Relaxed surfaces of Fe2Pt (I41/amd)

Miller indices refer to the conventional cell with roughly a = 3.7 Å, c = 23.1 Å. A slab's termination, or an adsorbate's site, needn't be the most stable one. Unless it was free, the lattice is the bulk crystal's, which may come from another functional.

A (103) slab (32 Fe and 16 Pt atoms, net moment 105.1 μB), relaxed in r2SCAN:
48
Lattice="3.7143 0 0 -1.8572 12.8993 0 0 0 26.7643" pbc="T T F"
Pt 2.785 0.037 7.241
Fe 0.928 4.592 7.233
Fe -0.929 8.681 7.31
Pt 2.786 6.222 7.921
Fe 0.928 10.436 7.88
Fe 0.928 1.694 8.144
Pt 2.785 3.464 8.586
Fe -0.929 12.076 8.748
Fe 0.928 7.887 8.813
Fe 0.928 5.29 9.521
Pt -0.929 9.642 9.649
Fe 2.785 1.009 9.658
Fe 0.928 2.834 10.435
Fe -0.929 7.119 10.401
Pt 0.928 11.462 10.518
Fe 0.928 0.327 11.234
Pt 2.785 4.586 11.222
Fe 0.928 8.934 11.334
Fe 0.928 6.319 11.964
Pt 2.785 1.977 12.107
Fe -0.929 10.676 12.216
Pt -0.929 7.987 12.9
Fe 0.929 3.758 12.955
Fe 0.928 12.328 13.014
Fe 0.929 1.12 13.809
Fe 2.786 5.449 13.75
Pt 0.929 9.79 13.864
Fe 0.929 7.101 14.548
Pt 2.786 2.901 14.658
Fe -0.928 11.458 14.8
Fe -0.928 8.843 15.43
Pt 2.786 0.291 15.542
Fe 0.93 4.551 15.53
Pt 2.786 6.316 16.246
Fe 0.929 2.044 16.329
Fe 0.929 10.658 16.363
Fe 2.787 3.869 17.106
Pt 0.929 8.135 17.116
Fe -0.928 12.487 17.243
Fe 0.929 5.701 18.016
Fe -0.928 9.89 17.951
Pt 2.786 1.414 18.178
Fe 0.929 3.184 18.62
Pt 0.929 11.555 18.844
Fe -0.928 7.342 18.884
Fe 0.929 0.285 19.531
Pt 2.786 4.841 19.523
Fe 0.929 9.096 19.455

A (107) slab (40 Fe and 20 Pt atoms, net moment 130.6 μB), relaxed in r2SCAN:
60
Lattice="3.7143 0 0 -1.8572 17.4458 0 0 0 26.3263" pbc="T T F"
Pt 2.786 4.69 7.25
Fe 2.786 7.219 7.268
Pt -0.929 9.715 7.654
Fe -0.929 12.494 7.873
Fe 0.929 0.572 8.243
Fe -0.929 15.057 8.177
Fe 0.929 3.425 8.542
Fe 0.929 6.014 8.459
Fe 0.929 8.506 8.778
Pt 0.929 11.207 8.973
Pt 0.929 16.511 9.145
Fe 0.929 13.816 9.171
Pt 2.786 1.86 9.425
Fe 2.786 4.524 9.842
Pt 2.786 7.134 9.974
Fe -0.929 9.862 10.326
Fe -0.929 12.555 10.343
Fe -0.929 15.194 10.609
Fe 0.929 0.373 10.654
Fe 0.929 2.957 11.057
Fe 0.929 5.666 11.154
Pt 0.929 8.422 11.526
Fe 0.929 11.073 11.646
Pt 0.929 13.758 11.799
Pt 0.929 16.495 11.985
Fe 2.786 1.673 12.148
Pt 2.786 4.282 12.44
Fe 2.786 6.97 12.613
Fe -0.929 9.614 13.014
Fe -0.929 12.345 13.039
Fe 0.929 0.367 13.312
Fe -0.929 15.082 13.287
Fe 0.929 3.011 13.713
Pt 0.929 5.699 13.886
Fe 0.929 8.308 14.178
Pt 0.929 10.932 14.342
Pt 0.929 13.669 14.527
Fe 0.929 16.354 14.68
Pt 2.786 1.559 14.8
Fe 2.786 4.315 15.173
Fe 2.786 7.024 15.27
Fe -0.929 9.608 15.672
Fe -0.929 12.233 15.717
Fe 0.929 0.119 16.001
Fe -0.929 14.871 15.983
Pt 0.929 2.847 16.352
Fe 0.929 5.457 16.484
Pt 0.929 8.121 16.901
Pt 0.929 10.916 17.181
Fe 0.929 13.611 17.155
Pt 0.929 16.22 17.353
Fe 2.786 1.475 17.548
Fe 2.786 6.556 17.784
Fe 2.786 3.967 17.867
Fe -0.929 9.409 18.084
Fe -0.929 12.37 18.149
Fe -0.929 14.933 18.453
Pt 0.929 0.266 18.672
Fe 0.929 2.762 19.058
Pt 0.929 5.292 19.076

A (1 0 11) slab (48 Fe and 24 Pt atoms, net moment 158.4 μB), relaxed in r2SCAN:
72
Lattice="3.7143 0 0 -1.8572 23.5094 0 0 0 27.2968" pbc="T T F"
Fe 0.929 0.196 7.515
Fe 0.929 2.806 8.138
Pt 0.929 22.161 8.277
Pt 2.786 9.868 8.724
Fe 2.786 1.28 8.846
Fe 0.929 5.665 8.901
Fe -0.929 20.488 8.935
Fe -0.929 12.345 9.189
Pt 2.786 3.984 9.413
Fe 0.929 8.398 9.756
Fe -0.929 23.156 9.874
Pt 0.929 19.09 9.983
Pt -0.929 14.76 10.054
Fe 0.929 10.892 10.192
Pt 2.786 6.668 10.33
Fe 0.929 2.368 10.508
Fe -0.929 17.417 10.562
Fe 0.929 21.599 10.726
Fe 0.929 13.259 10.802
Fe 0.929 4.965 11.211
Fe 2.786 9.178 11.271
Pt 2.786 0.734 11.383
Fe -0.929 20.007 11.604
Pt 0.929 15.994 11.689
Pt 2.786 11.71 11.858
Fe 0.929 7.402 12.144
Pt 2.786 3.381 12.176
Fe -0.929 22.682 12.404
Fe 0.929 18.441 12.503
Fe -0.929 14.336 12.574
Fe 0.929 10.086 12.828
Fe 2.786 5.871 12.996
Fe 0.929 1.75 13.066
Pt 0.929 21.018 13.226
Fe -0.929 16.905 13.416
Pt 0.929 12.793 13.536
Pt 2.786 8.405 13.761
Fe 0.929 4.292 13.881
Pt 2.786 0.18 14.071
Fe -0.929 19.447 14.231
Fe 0.929 15.327 14.301
Fe 2.786 11.112 14.469
Fe 0.929 6.862 14.723
Fe 2.786 2.756 14.794
Fe -0.929 22.025 14.893
Pt 0.929 17.817 15.121
Fe -0.929 13.795 15.153
Pt 0.929 9.488 15.439
Pt 2.786 5.203 15.608
Fe 0.929 1.191 15.693
Pt 0.929 20.464 15.913
Fe 0.929 12.019 16.026
Fe -0.929 16.233 16.086
Fe 2.786 7.939 16.495
Fe 0.929 23.108 16.571
Fe 0.929 3.781 16.735
Fe -0.929 18.83 16.789
Pt 0.929 14.529 16.967
Fe 2.786 10.306 17.105
Pt 0.929 6.437 17.243
Pt 2.786 2.108 17.313
Fe -0.929 21.551 17.423
Fe -0.929 12.8 17.541
Pt 0.929 17.213 17.884
Fe 0.929 8.852 18.107
Fe 0.929 0.71 18.362
Fe -0.929 15.532 18.395
Fe 0.929 19.918 18.451
Pt 0.929 11.33 18.573
Pt 0.929 22.546 19.019
Fe -0.929 18.392 19.159
Fe -0.929 21.002 19.782
